Relaxed point defects in HgSe31Mg31 (P4mm)

Each is one defect in a periodic cell, named by the atoms that it adds and removes. Nearby atoms may have rearranged, and its site needn't be the most stable one. Unless it was free, the lattice is the bulk crystal's, which may come from another functional.

One Hg vacancy (Mg31Se31, charge -2), relaxed in r2SCAN+rVV10:
62
Lattice="0 0 10.8961 10.9142 0 0 0 10.9142 0" pbc="T T T"
Mg 2.555 0.001 0.002
Mg 8.321 0.014 0.003
Mg 0 2.549 0.002
Mg 0.013 8.317 0.002
Se 2.788 0 2.687
Mg 5.456 0.002 2.681
Se 8.12 0.002 2.689
Mg 2.678 2.679 2.698
Mg 8.234 2.68 2.697
Se -0.001 2.789 2.687
Se 5.456 2.764 2.701
Mg 0.001 5.456 2.681
Se 2.762 5.457 2.7
Mg 5.458 5.46 2.698
Se 8.154 5.458 2.699
Se 0.002 8.12 2.688
Mg 2.679 8.235 2.697
Se 5.458 8.155 2.7
Mg 8.24 8.241 2.696
Mg 2.65 0.004 5.369
Mg 8.261 0.004 5.37
Mg 0.003 2.65 5.369
Se 2.74 2.741 5.431
Mg 5.458 2.714 5.412
Se 8.178 2.742 5.429
Mg 2.713 5.458 5.412
Se 5.46 5.46 5.435
Mg 8.205 5.462 5.411
Se 2.741 8.179 5.429
Mg 5.461 8.205 5.413
Se 8.18 8.181 5.428
Mg 0.003 8.261 5.369
Se 5.459 0.002 5.452
Se 0.001 5.46 5.452
Se 10.911 10.91 5.63
Mg 2.715 2.716 8.145
Se 5.459 2.746 8.149
Mg 8.204 2.719 8.142
Se 2.744 5.46 8.149
Mg 5.46 5.461 8.149
Mg 2.718 8.205 8.143
Mg 8.204 8.206 8.142
Se 2.762 0.003 8.163
Mg 5.459 0.005 8.165
Se 8.16 0.004 8.17
Se 0.002 2.763 8.162
Mg 0.004 5.459 8.165
Se 8.177 5.463 8.151
Se 0.003 8.161 8.169
Se 5.462 8.177 8.152
Mg 0.003 0.004 8.384
Se 5.451 0.001 10.842
Se 0 5.451 10.843
Se 2.73 2.73 10.863
Mg 5.458 2.701 10.883
Se 8.189 2.727 10.86
Mg 2.7 5.458 10.883
Se 5.464 5.464 10.859
Mg 8.22 5.462 10.885
Se 2.725 8.19 10.86
Mg 5.461 8.22 10.886
Se 8.204 8.205 10.862

One Hg vacancy (Mg31Se31, charge -1, atomic moments summing to 0.2 μB), relaxed in r2SCAN+rVV10:
62
Lattice="0 0 10.8961 10.9142 0 0 0 10.9142 0" pbc="T T T"
Mg 2.758 0.002 0.024
Mg 8.125 0.008 0.026
Mg 0.001 2.757 0.024
Mg 0.007 8.125 0.026
Se 2.797 0 2.682
Mg 5.455 0.002 2.712
Se 8.111 0.003 2.685
Mg 2.68 2.681 2.712
Mg 8.233 2.682 2.71
Se 0 2.797 2.682
Se 5.457 2.761 2.702
Mg 0.001 5.456 2.712
Se 2.76 5.457 2.702
Mg 5.458 5.459 2.712
Se 8.156 5.458 2.701
Se 0.002 8.111 2.685
Mg 2.681 8.233 2.71
Se 5.457 8.158 2.701
Mg 8.238 8.238 2.709
Mg 2.672 0.004 5.36
Mg 8.242 0.004 5.362
Mg 0.004 2.672 5.36
Se 2.734 2.735 5.442
Mg 5.459 2.722 5.418
Se 8.186 2.736 5.442
Mg 2.721 5.46 5.418
Se 5.46 5.461 5.447
Mg 8.198 5.462 5.417
Mg 0.003 8.242 5.362
Se 2.735 8.186 5.442
Mg 5.461 8.198 5.416
Se 8.186 8.187 5.44
Se 0 0 5.461
Se 5.458 0.003 5.469
Se 0.003 5.458 5.469
Mg 0.004 0.004 8.071
Mg 5.459 0.005 8.139
Mg 8.198 2.723 8.149
Mg 0.004 5.459 8.139
Mg 5.46 5.461 8.147
Mg 2.722 8.199 8.149
Mg 8.2 8.201 8.148
Se 2.713 0.003 8.196
Se 8.207 0.003 8.198
Se 0.002 2.714 8.195
Mg 2.72 2.72 8.151
Se 5.458 2.737 8.165
Se 2.736 5.459 8.165
Se 8.185 5.462 8.166
Se 0.002 8.207 8.198
Se 5.461 8.186 8.166
Se 5.448 0.001 10.825
Se 0 5.448 10.825
Se 2.712 2.713 10.872
Mg 5.459 2.731 10.893
Se 8.207 2.708 10.868
Mg 2.73 5.46 10.893
Se 5.461 5.462 10.861
Mg 8.189 5.459 10.894
Se 2.707 8.208 10.868
Mg 5.458 8.189 10.894
Se 8.217 8.218 10.869

One Se vacancy (HgMg31Se30, charge +2), relaxed in r2SCAN+rVV10:
62
Lattice="0 0 10.8961 10.9142 0 0 0 10.9142 0" pbc="T T T"
Mg 5.455 2.743 0
Mg 10.901 2.88 0.005
Mg 10.897 8.054 0.011
Mg 5.455 8.174 0
Se 5.349 0.004 0.051
Se 2.675 2.621 0.072
Se 2.685 8.299 0.073
Hg 0.048 0.023 1.062
Se 8.319 0.006 2.639
Mg 5.775 0.001 2.728
Se 5.392 2.648 2.709
Mg 8.242 2.714 2.728
Se 0.055 2.761 2.686
Mg 2.699 2.934 2.742
Se 2.781 5.462 2.704
Mg 5.487 5.459 2.724
Se 8.161 5.456 2.699
Mg 10.906 5.46 2.716
Mg 2.694 7.988 2.742
Se 0.05 8.147 2.68
Mg 8.243 8.206 2.726
Se 5.398 8.267 2.711
Se 0.062 0.005 5.303
Se 5.405 0.005 5.382
Mg 8.273 0.004 5.376
Se 2.732 2.675 5.397
Mg 5.466 2.734 5.444
Se 8.185 2.716 5.438
Mg 10.906 2.691 5.391
Se 5.443 5.461 5.435
Mg 8.193 5.464 5.434
Mg 5.466 8.189 5.441
Se 8.187 8.208 5.437
Mg 10.904 8.23 5.384
Se 2.727 8.25 5.392
Se 0.019 5.46 5.461
Mg 2.725 5.459 5.454
Mg 2.688 0.004 5.635
Mg 10.881 0.004 7.859
Mg 5.47 0.004 8.128
Mg 10.901 5.461 8.137
Se 2.685 0.004 8.196
Se 8.204 0.002 8.2
Se 0.014 2.659 8.222
Mg 2.72 2.743 8.163
Se 5.432 2.71 8.184
Mg 8.187 2.737 8.159
Se 2.724 5.462 8.187
Mg 5.466 5.46 8.152
Se 8.185 5.461 8.17
Mg 2.72 8.179 8.163
Se 5.432 8.211 8.182
Mg 8.185 8.185 8.158
Se 0.012 8.262 8.226
Mg 2.756 0.005 10.706
Se 0.013 5.463 10.843
Mg 7.953 0.003 10.87
Se 8.214 2.681 10.894
Mg 2.731 5.465 10.886
Se 5.436 5.457 10.89
Mg 8.172 5.462 10.882
Se 8.203 8.241 10.894

One Se vacancy (HgMg31Se30, charge -2), relaxed in r2SCAN+rVV10:
62
Lattice="0 0 10.8961 10.9142 0 0 0 10.9142 0" pbc="T T T"
Mg 0.054 2.898 0.042
Mg 8.173 5.439 0.019
Mg 5.438 8.205 0.023
Mg 8.385 10.86 0.035
Mg 5.456 2.761 0.067
Mg 2.757 5.468 0.065
Hg 0.291 10.903 0.636
Mg 2.156 1.205 2.535
Se 8.037 0.005 2.733
Mg 8.199 2.671 2.727
Se 5.534 2.792 2.74
Se 10.898 2.795 2.698
Mg 0.069 5.501 2.708
Mg 5.401 5.458 2.736
Se 8.191 5.508 2.721
Se 2.736 5.632 2.725
Se 5.436 8.22 2.729
Se 10.913 8.236 2.655
Mg 2.699 8.296 2.717
Mg 8.211 8.273 2.709
Mg 5.322 0.072 2.818
Mg 2.797 0.037 5.348
Se 0.042 0.036 5.424
Mg 8.264 0.029 5.37
Mg 0.043 2.717 5.387
Mg 5.428 2.753 5.412
Mg 2.738 5.443 5.377
Mg 8.205 5.471 5.418
Mg 5.461 8.222 5.433
Se 8.198 8.199 5.447
Mg 0.009 8.282 5.352
Se 5.499 0.023 5.543
Se 2.726 2.759 5.514
Se 8.213 2.759 5.483
Se 0.01 5.497 5.463
Se 5.474 5.496 5.471
Se 2.73 8.234 5.454
Mg 10.88 0.006 8.038
Mg 0.009 5.472 8.141
Se 2.686 0.008 8.205
Mg 5.47 0.035 8.199
Se 8.2 0.002 8.177
Mg 2.729 2.75 8.184
Mg 8.183 2.73 8.181
Se 10.903 2.709 8.247
Se 5.472 2.756 8.186
Se 2.725 5.502 8.165
Mg 5.446 5.474 8.176
Se 8.19 5.476 8.163
Mg 2.709 8.213 8.158
Se 5.442 8.209 8.177
Mg 8.169 8.207 8.157
Se 10.896 8.22 8.171
Mg 2.929 0.025 10.829
Se 0.004 5.512 10.839
Se 5.514 0.022 10.888
Se 8.225 2.739 10.879
Se 2.766 2.804 10.88
Se 5.462 5.487 10.884
Se 8.124 8.128 10.869
Mg 10.802 8.146 10.861
Se 2.7 8.224 10.872

One Se vacancy (HgMg31Se30, charge -3, atomic moments summing to 0.4 μB), loosely relaxed in r2SCAN+rVV10:
62
Lattice="0 0 10.8961 10.9142 0 0 0 10.9142 0" pbc="T T T"
Mg 0.072 2.804 0.012
Mg 8.196 5.452 0.023
Mg 5.473 8.187 0.034
Mg 5.462 2.774 0.067
Mg 2.786 5.447 0.08
Mg 10.882 8.186 0.068
Hg 0.182 0.027 0.264
Mg 1.914 1 2.411
Se 8.08 0 2.696
Mg 8.215 2.671 2.712
Se 5.55 2.775 2.745
Se 10.896 2.804 2.748
Mg 5.417 5.449 2.741
Se 8.185 5.504 2.731
Se 2.767 5.629 2.746
Se 5.458 8.226 2.744
Mg 2.698 8.306 2.732
Mg 8.243 8.27 2.719
Mg 5.346 0.073 2.79
Mg 0.094 5.491 2.753
Se 0.008 8.159 2.761
Mg 2.763 0.047 5.29
Mg 8.261 0.036 5.346
Mg 0.054 2.731 5.415
Mg 5.425 2.756 5.41
Mg 2.741 5.438 5.393
Mg 8.217 5.477 5.422
Mg 5.465 8.224 5.445
Mg 0.019 8.274 5.409
Se 0.023 0.039 5.506
Se 5.476 0.025 5.502
Se 2.743 2.763 5.543
Se 8.196 2.766 5.475
Se 0.015 5.502 5.492
Se 5.485 5.5 5.478
Se 2.748 8.229 5.48
Se 8.189 8.208 5.46
Se 8.124 0.017 8.125
Se 2.687 0.011 8.192
Mg 5.431 0.047 8.179
Mg 10.82 0.067 8.179
Mg 8.191 2.748 8.177
Mg 2.727 2.76 8.198
Se 5.481 2.766 8.175
Se 10.898 2.798 8.17
Mg 0.014 5.499 8.165
Se 2.739 5.517 8.171
Mg 5.449 5.483 8.186
Se 8.182 5.495 8.163
Mg 2.71 8.22 8.184
Se 5.454 8.218 8.177
Mg 8.187 8.221 8.172
Se 10.902 8.222 8.18
Mg 2.89 10.884 10.806
Se 5.5 0.017 10.891
Se 2.816 2.82 10.868
Se 8.174 2.776 10.866
Se 0.017 5.494 10.868
Se 5.5 5.487 10.892
Se 8.142 8.144 10.879
Se 2.801 8.153 10.891
Mg 8.33 10.898 10.863

One interstitial Mg atom (HgMg32Se31, charge +2), loosely relaxed in r2SCAN+rVV10:
64
Lattice="0 0 10.8961 10.9142 0 0 0 10.9142 0" pbc="T T T"
Mg 2.944 0.012 0.012
Se 5.458 0.009 0.006
Mg 7.961 0.013 0.014
Se 2.687 2.688 0.013
Se 8.244 2.685 0.009
Mg 5.462 2.761 0.01
Mg 0.013 2.947 0.012
Se 0.008 5.459 0.005
Mg 2.761 5.462 0.01
Se 5.468 5.468 0.009
Mg 8.172 5.465 0.01
Mg 0.013 7.964 0.013
Se 2.685 8.244 0.009
Mg 5.465 8.172 0.011
Se 8.249 8.249 0.006
Se 2.676 0.013 2.686
Se 8.259 0.014 2.684
Se 0.013 2.677 2.686
Se 5.47 2.73 2.72
Mg 2.751 2.751 2.743
Mg 8.191 2.751 2.74
Se 2.731 5.47 2.72
Mg 5.472 5.471 2.744
Se 8.21 5.472 2.719
Mg 2.751 8.189 2.741
Se 5.471 8.211 2.72
Mg 8.192 8.192 2.738
Se 0.014 8.257 2.685
Mg 5.466 0.013 2.756
Mg 0.014 5.465 2.756
Mg 0.012 0.01 2.929
Se 0.009 0.01 5.421
Mg 2.759 0.014 5.456
Se 5.467 0.013 5.458
Mg 8.173 0.013 5.454
Se 2.727 2.726 5.46
Se 8.214 2.727 5.456
Mg 0.014 2.76 5.454
Mg 5.469 2.752 5.458
Se 0.013 5.468 5.459
Mg 2.751 5.469 5.458
Se 5.47 5.47 5.456
Mg 8.189 5.471 5.455
Mg 0.013 8.174 5.454
Se 2.727 8.214 5.456
Mg 5.471 8.189 5.455
Se 8.214 8.214 5.454
Mg 0.013 0.013 7.935
Se 2.684 0.011 8.234
Mg 5.46 0.013 8.158
Se 8.245 0.012 8.236
Se 0.012 2.685 8.234
Mg 2.747 2.747 8.176
Se 5.468 2.725 8.196
Mg 8.191 2.749 8.172
Mg 0.014 5.461 8.158
Se 2.726 5.469 8.196
Mg 5.468 5.468 8.169
Se 8.212 5.47 8.195
Se 0.012 8.245 8.236
Mg 2.749 8.191 8.172
Se 5.47 8.212 8.196
Mg 8.191 8.191 8.17
Hg 10.895 10.901 10.872

One interstitial Mg atom (HgMg32Se31, charge +1, atomic moments summing to 0.3 μB), loosely relaxed in r2SCAN+rVV10:
64
Lattice="0 0 10.8961 10.9142 0 0 0 10.9142 0" pbc="T T T"
Hg 0.003 0.004 0.001
Se 5.463 0.01 0.006
Se 8.267 2.666 0.009
Mg 8.174 5.436 0.02
Se 0.01 5.464 0.006
Se 5.466 5.466 0.009
Mg 5.436 8.174 0.02
Se 8.161 8.162 0.034
Se 2.666 8.267 0.01
Mg 10.848 8.04 0.09
Mg 8.038 10.848 0.088
Se 2.657 0.013 2.661
Se 0.013 2.657 2.661
Mg 2.746 2.746 2.711
Se 5.469 2.727 2.717
Mg 8.194 2.718 2.735
Se 8.194 5.44 2.736
Se 2.727 5.469 2.718
Mg 5.46 5.46 2.741
Mg 2.718 8.193 2.736
Se 5.44 8.194 2.736
Mg 5.437 0.002 2.753
Mg 0.002 5.437 2.753
Mg 8.166 8.165 2.76
Se 10.897 8.167 2.773
Se 8.169 10.897 2.771
Mg 10.846 10.844 2.865
Se 0.009 0.009 5.431
Mg 2.757 0.023 5.425
Se 2.742 2.742 5.427
Mg 5.478 2.747 5.446
Mg 0.023 2.758 5.424
Mg 2.747 5.478 5.446
Se 5.467 0.012 5.457
Mg 8.177 0.001 5.487
Se 8.213 2.724 5.455
Se 0.012 5.467 5.457
Se 5.469 5.469 5.457
Mg 8.192 5.459 5.466
Mg 0 8.176 5.487
Se 2.724 8.213 5.456
Mg 5.459 8.192 5.466
Se 8.195 8.196 5.482
Mg 0.094 0.097 8.017
Se 2.781 0.036 8.146
Se 0.036 2.783 8.143
Mg 2.765 2.765 8.149
Mg 5.497 0.022 8.159
Se 5.494 2.741 8.178
Mg 8.218 2.743 8.177
Mg 0.022 5.499 8.159
Se 2.742 5.494 8.179
Mg 5.477 5.478 8.173
Se 8.212 5.469 8.196
Mg 2.743 8.217 8.178
Se 5.468 8.212 8.197
Mg 8.194 8.195 8.2
Se 8.269 0.011 8.257
Se 0.011 8.27 8.257
Mg 2.888 0.086 10.827
Mg 0.086 2.887 10.824
Se 2.769 2.769 10.878
Mg 5.496 2.759 10.894
Mg 2.759 5.496 10.895

One interstitial Hg atom (Hg2Mg31Se31, charge +2), relaxed in r2SCAN+rVV10:
64
Lattice="0 0 10.8961 10.9142 0 0 0 10.9142 0" pbc="T T T"
Se 2.78 0.027 2.631
Se 8.176 0.01 2.629
Se 0.029 2.778 2.629
Se 0.011 8.179 2.628
Hg 0.028 0.027 2.666
Mg 5.482 0.019 2.688
Se 5.481 2.741 2.658
Mg 2.773 2.771 2.69
Mg 8.188 2.763 2.686
Mg 0.02 5.483 2.687
Se 2.741 5.479 2.658
Mg 5.479 5.477 2.682
Se 8.214 5.472 2.655
Mg 2.765 8.186 2.687
Se 5.473 8.211 2.655
Mg 8.184 8.182 2.685
Se 0.01 0.01 5.365
Mg 2.759 0.022 5.396
Se 5.475 0.018 5.399
Mg 8.187 0.014 5.391
Se 2.737 2.736 5.401
Se 8.221 2.733 5.394
Mg 0.024 2.758 5.395
Mg 5.477 2.754 5.4
Se 0.019 5.473 5.397
Mg 2.755 5.476 5.4
Se 5.475 5.473 5.394
Mg 8.196 5.475 5.397
Mg 0.015 8.187 5.389
Se 2.734 8.219 5.395
Mg 5.476 8.195 5.397
Se 8.213 8.212 5.395
Mg 0.026 0.022 7.86
Mg 5.471 0.021 8.089
Se 5.476 2.736 8.138
Mg 2.755 2.753 8.118
Mg 8.2 2.752 8.114
Mg 0.022 5.471 8.087
Se 2.737 5.474 8.138
Mg 5.476 5.475 8.106
Se 8.218 5.473 8.138
Mg 2.753 8.198 8.115
Se 5.474 8.217 8.139
Mg 8.197 8.196 8.112
Se 2.7 0.017 8.164
Se 8.249 0.016 8.166
Se 0.019 2.7 8.164
Se 0.018 8.246 8.162
Hg 10.891 10.909 10.673
Mg 2.95 0.023 10.842
Se 5.461 0.016 10.823
Mg 7.963 0.016 10.846
Mg 5.475 2.767 10.845
Mg 0.027 2.957 10.84
Se 0.016 5.465 10.824
Mg 2.768 5.475 10.846
Se 5.477 5.475 10.844
Mg 8.183 5.471 10.845
Mg 0.018 7.97 10.843
Mg 5.471 8.181 10.845
Se 8.263 8.263 10.848
Se 2.692 2.692 10.855
Se 8.266 2.68 10.853
Se 2.681 8.266 10.854

One interstitial Hg atom (Hg2Mg31Se31, charge -2), loosely relaxed in r2SCAN+rVV10:
64
Lattice="0 0 10.8961 10.9142 0 0 0 10.9142 0" pbc="T T T"
Mg 2.745 0.226 0.002
Se 8.301 2.619 0.004
Mg 0.226 2.743 0.001
Mg 5.558 2.73 0.023
Se 2.893 2.892 0.002
Mg 8.187 5.348 0.023
Mg 2.729 5.558 0.023
Se 8.001 8.003 0.002
Mg 5.347 8.188 0.023
Mg 10.665 8.162 0.044
Se 2.618 8.302 0.005
Mg 8.161 10.666 0.042
Hg 0.03 0.028 2.619
Mg 8.261 2.675 2.724
Mg 2.757 2.756 2.728
Se 5.506 2.788 2.739
Se 8.15 5.431 2.739
Se 2.786 5.505 2.739
Mg 5.471 5.471 2.74
Se 5.431 8.149 2.74
Mg 8.174 8.174 2.734
Mg 2.675 8.26 2.725
Se 2.99 0.047 2.75
Mg 5.486 0.01 2.785
Se 0.047 2.988 2.75
Mg 0.01 5.482 2.784
Se 10.882 7.979 2.785
Se 7.982 10.882 2.782
Mg 2.747 0.041 5.427
Mg 0.041 2.746 5.427
Mg 10.891 8.203 5.44
Mg 8.204 10.891 5.44
Se 0.024 0.024 5.519
Se 5.466 0.015 5.531
Mg 5.496 2.736 5.451
Se 8.211 2.725 5.456
Se 2.777 2.777 5.457
Mg 8.205 5.435 5.451
Se 0.015 5.465 5.53
Mg 2.735 5.496 5.451
Se 5.468 5.469 5.485
Se 2.725 8.211 5.457
Mg 5.435 8.206 5.452
Se 8.156 8.156 5.461
Mg 0.048 0.049 8.14
Se 2.787 0.045 8.134
Se 0.044 2.788 8.133
Se 10.895 8.189 8.132
Se 8.19 10.896 8.133
Mg 5.486 0.016 8.182
Mg 8.243 2.695 8.181
Mg 2.762 2.763 8.174
Se 5.501 2.756 8.183
Se 8.184 5.432 8.178
Mg 0.015 5.486 8.181
Se 2.755 5.501 8.184
Mg 5.473 5.474 8.194
Mg 2.694 8.244 8.182
Se 5.431 8.185 8.178
Mg 8.175 8.176 8.181
Hg 10.9 10.899 10.802
Se 5.471 0.005 10.853
Se 0.004 5.47 10.854
Se 5.455 5.456 10.895

One interstitial Hg atom (Hg2Mg31Se31, charge -4), relaxed in r2SCAN+rVV10:
64
Lattice="0 0 10.8961 10.9142 0 0 0 10.9142 0" pbc="T T T"
Mg 5.455 2.743 0.031
Se 2.804 2.801 0.009
Se 8.11 2.885 0.013
Se 5.439 5.439 0.005
Mg 2.746 5.454 0.03
Mg 8.168 5.495 0.032
Se 2.887 8.112 0.014
Se 8.105 8.102 0.008
Mg 5.497 8.169 0.033
Mg 8.216 0.035 0.063
Mg 0.036 8.218 0.063
Hg 0.039 0.029 2.648
Mg 2.709 2.705 2.708
Mg 8.229 2.738 2.719
Mg 5.481 5.478 2.743
Mg 2.742 8.227 2.719
Mg 8.263 8.259 2.707
Se 3.012 0.005 2.764
Mg 5.502 0.016 2.787
Se 7.995 0.037 2.839
Se 5.472 2.799 2.767
Se 0.009 3.006 2.766
Mg 0.018 5.496 2.787
Se 2.799 5.469 2.765
Se 8.161 5.491 2.771
Se 0.04 7.988 2.838
Se 5.496 8.156 2.773
Mg 2.75 0.012 5.427
Mg 0.014 2.747 5.429
Mg 8.208 0.027 5.454
Mg 5.475 2.737 5.461
Se 2.762 2.758 5.464
Se 8.185 2.776 5.469
Mg 2.739 5.472 5.461
Se 5.477 5.476 5.495
Mg 8.221 5.485 5.465
Mg 0.029 8.205 5.454
Se 2.779 8.182 5.468
Mg 5.488 8.22 5.465
Se 8.198 8.194 5.464
Se 0.04 0.036 5.6
Se 5.456 0.027 5.554
Se 0.028 5.454 5.553
Se 2.827 0.015 8.106
Se 8.197 0.029 8.093
Se 0.017 2.821 8.105
Se 0.032 8.192 8.095
Mg 5.505 0.021 8.212
Mg 2.727 2.724 8.209
Mg 8.224 2.742 8.208
Se 5.472 2.767 8.17
Mg 0.024 5.499 8.212
Se 2.769 5.47 8.17
Mg 5.482 5.479 8.208
Se 8.189 5.488 8.167
Mg 2.746 8.221 8.208
Se 5.49 8.185 8.166
Mg 8.241 8.238 8.213
Mg 0.08 0.073 8.277
Se 5.485 0.02 10.878
Mg 10.891 2.613 10.892
Se 0.022 5.481 10.881
Mg 2.61 10.891 10.891
Hg 10.85 10.855 10.854

One interstitial Hg atom (Hg2Mg31Se31, charge +1, atomic moments summing to 0.6 μB), loosely relaxed in r2SCAN+rVV10:
64
Lattice="0 0 10.8961 10.9142 0 0 0 10.9142 0" pbc="T T T"
Mg 8.002 0.022 0.019
Mg 0.021 7.998 0.02
Hg 10.879 10.878 2.334
Se 2.842 0.016 2.651
Mg 5.447 0.012 2.71
Se 8.052 0.01 2.694
Mg 2.744 2.744 2.693
Mg 8.194 2.742 2.704
Se 0.016 2.84 2.651
Se 5.47 2.759 2.66
Mg 0.012 5.445 2.71
Se 2.758 5.47 2.66
Mg 5.469 5.469 2.692
Se 8.184 5.465 2.666
Se 0.01 8.051 2.695
Mg 2.742 8.194 2.704
Se 5.466 8.182 2.666
Mg 8.191 8.19 2.716
Se 0.017 0.016 5.239
Mg 2.752 0.023 5.368
Se 5.47 0.019 5.44
Mg 8.193 0.02 5.389
Se 2.747 2.747 5.405
Se 8.209 2.746 5.417
Mg 0.023 2.752 5.368
Mg 5.477 2.753 5.399
Se 0.02 5.469 5.438
Mg 2.753 5.477 5.398
Se 5.477 5.477 5.418
Mg 8.202 5.478 5.407
Mg 0.02 8.192 5.39
Se 2.746 8.209 5.417
Mg 5.478 8.201 5.407
Se 8.207 8.208 5.424
Mg 0.034 0.035 7.743
Se 2.72 0.026 8.138
Mg 5.478 0.025 8.093
Se 0.027 2.72 8.138
Se 5.48 2.748 8.15
Mg 2.756 2.757 8.115
Mg 8.207 2.754 8.127
Mg 0.024 5.477 8.093
Se 2.748 5.48 8.149
Mg 5.479 5.48 8.119
Mg 2.754 8.207 8.126
Mg 8.207 8.207 8.135
Se 8.256 0.022 8.162
Se 8.212 5.481 8.159
Se 5.481 8.212 8.159
Se 0.022 8.254 8.162
Hg 0.031 0.026 10.464
Se 5.473 0.018 10.796
Se 0.019 5.471 10.797
Se 5.48 5.48 10.844
Mg 2.95 0.025 10.863
Se 2.694 2.692 10.853
Se 8.269 2.682 10.862
Mg 5.477 2.768 10.856
Mg 0.025 2.946 10.863
Mg 2.768 5.477 10.855
Mg 8.19 5.477 10.867
Mg 5.478 8.19 10.867
Se 2.682 8.269 10.862
Se 8.277 8.276 10.877

One interstitial Hg atom (Hg2Mg31Se31, charge -1, atomic moments summing to 0.4 μB), relaxed in r2SCAN+rVV10:
64
Lattice="0 0 10.8961 10.9142 0 0 0 10.9142 0" pbc="T T T"
Mg 2.855 0.133 0.013
Se 8.29 2.64 0.013
Se 2.815 2.815 0.009
Mg 5.52 2.751 0.027
Mg 0.133 2.854 0.012
Mg 8.189 5.416 0.031
Mg 2.75 5.52 0.026
Se 5.47 5.47 -0.001
Se 8.125 8.125 0.021
Mg 5.416 8.189 0.031
Se 2.64 8.29 0.013
Mg 10.803 8.089 0.06
Mg 8.087 10.803 0.059
Hg 10.888 10.887 2.519
Se 2.94 0.032 2.738
Mg 2.744 2.744 2.741
Mg 8.232 2.691 2.746
Se 5.487 2.783 2.734
Se 0.032 2.939 2.738
Se 8.151 5.439 2.735
Se 2.781 5.487 2.734
Se 5.439 8.149 2.735
Mg 2.691 8.232 2.746
Mg 5.448 0.009 2.793
Mg 0.009 5.447 2.792
Mg 5.466 5.466 2.75
Se 10.898 7.956 2.775
Mg 8.185 8.185 2.754
Se 7.956 10.898 2.773
Se 0.014 0.014 5.442
Mg 2.738 0.031 5.427
Mg 0.031 2.739 5.426
Mg 10.904 8.194 5.442
Mg 8.195 10.905 5.442
Se 5.459 0.014 5.529
Mg 5.486 2.739 5.455
Se 8.205 2.73 5.469
Se 2.764 2.764 5.464
Mg 8.202 5.448 5.458
Se 0.014 5.458 5.527
Mg 2.739 5.486 5.454
Se 5.47 5.47 5.488
Se 2.731 8.205 5.469
Mg 5.447 8.202 5.459
Se 8.171 8.171 5.473
Mg 0.03 0.031 8.021
Se 2.761 0.034 8.158
Mg 5.475 0.017 8.171
Mg 8.227 2.713 8.182
Se 0.034 2.762 8.157
Mg 2.755 2.756 8.176
Se 5.491 2.754 8.198
Se 8.191 5.449 8.201
Mg 0.016 5.476 8.17
Se 2.753 5.491 8.198
Mg 5.473 5.474 8.187
Mg 2.712 8.227 8.182
Se 5.449 8.191 8.202
Mg 8.188 8.188 8.187
Se 10.907 8.194 8.168
Se 8.195 10.907 8.169
Hg 0.025 0.025 10.701
Se 5.471 0.012 10.85
Se 0.011 5.471 10.851

One interstitial Hg atom (Hg2Mg31Se31, charge -3, atomic moments summing to 0.4 μB), loosely relaxed in r2SCAN+rVV10:
64
Lattice="0 0 10.8961 10.9142 0 0 0 10.9142 0" pbc="T T T"
Mg 2.679 0.106 0.002
Mg 0.11 2.673 0.002
Mg 5.509 2.751 0.03
Se 8.176 2.773 0.012
Se 2.856 2.851 0.011
Mg 8.179 5.423 0.033
Mg 2.754 5.505 0.03
Se 5.462 5.458 0.009
Se 8.056 8.056 0.015
Se 2.778 8.174 0.012
Mg 5.425 8.176 0.033
Mg 10.807 8.221 0.058
Mg 8.223 10.804 0.056
Hg 0.034 0.032 2.664
Mg 2.736 2.733 2.722
Mg 8.245 2.712 2.72
Mg 5.481 5.479 2.749
Mg 2.714 8.242 2.721
Mg 8.225 8.222 2.728
Se 3.002 0.026 2.768
Mg 5.493 0.017 2.789
Se 7.984 0.009 2.816
Se 5.488 2.799 2.761
Se 0.029 3 2.77
Mg 0.02 5.49 2.79
Se 2.8 5.486 2.76
Se 8.159 5.468 2.764
Se 0.011 7.981 2.819
Se 5.471 8.155 2.765
Mg 2.75 0.029 5.437
Mg 0.031 2.748 5.437
Se 5.468 0.023 5.545
Mg 8.213 0.011 5.457
Mg 5.489 2.741 5.461
Se 2.773 2.77 5.466
Se 8.202 2.758 5.468
Se 0.026 5.465 5.544
Mg 2.744 5.486 5.461
Se 5.479 5.477 5.496
Mg 8.217 5.47 5.464
Mg 0.014 8.21 5.458
Se 2.762 8.2 5.468
Mg 5.473 8.215 5.464
Se 8.188 8.186 5.47
Se 0.035 0.033 5.58
Se 2.815 0.031 8.125
Se 8.191 0.014 8.123
Se 0.034 2.814 8.123
Se 0.016 8.188 8.121
Mg 5.497 0.024 8.201
Mg 0.067 0.066 8.231
Mg 2.749 2.747 8.196
Mg 8.236 2.727 8.204
Se 5.488 2.769 8.177
Mg 0.027 5.496 8.201
Se 2.771 5.485 8.177
Mg 5.484 5.481 8.205
Se 8.192 5.47 8.174
Mg 2.729 8.233 8.204
Se 5.472 8.189 8.174
Mg 8.22 8.217 8.205
Hg 10.897 10.892 10.84
Se 5.484 0.015 10.869
Se 0.018 5.481 10.871
